Relaxed surfaces of Te4Sn3 (R-3m)

Miller indices refer to the conventional cell with roughly a = 4.4 Å, c = 39.6 Å. A slab's termination, or an adsorbate's site, needn't be the most stable one. Unless it was free, the lattice is the bulk crystal's, which may come from another functional.

A (0001) slab (3 Sn and 4 Te atoms), relaxed in r2SCAN+rVV10:
7
Lattice="4.2798 0 0 -2.1399 3.7064 0 0 0 25.2982" pbc="T T F"
Te 0 0 7.154
Sn 0 2.471 8.767
Te 2.14 1.235 10.841
Sn 0 0 12.649
Te 0 2.471 14.457
Sn 2.14 1.235 16.531
Te 0 0 18.144
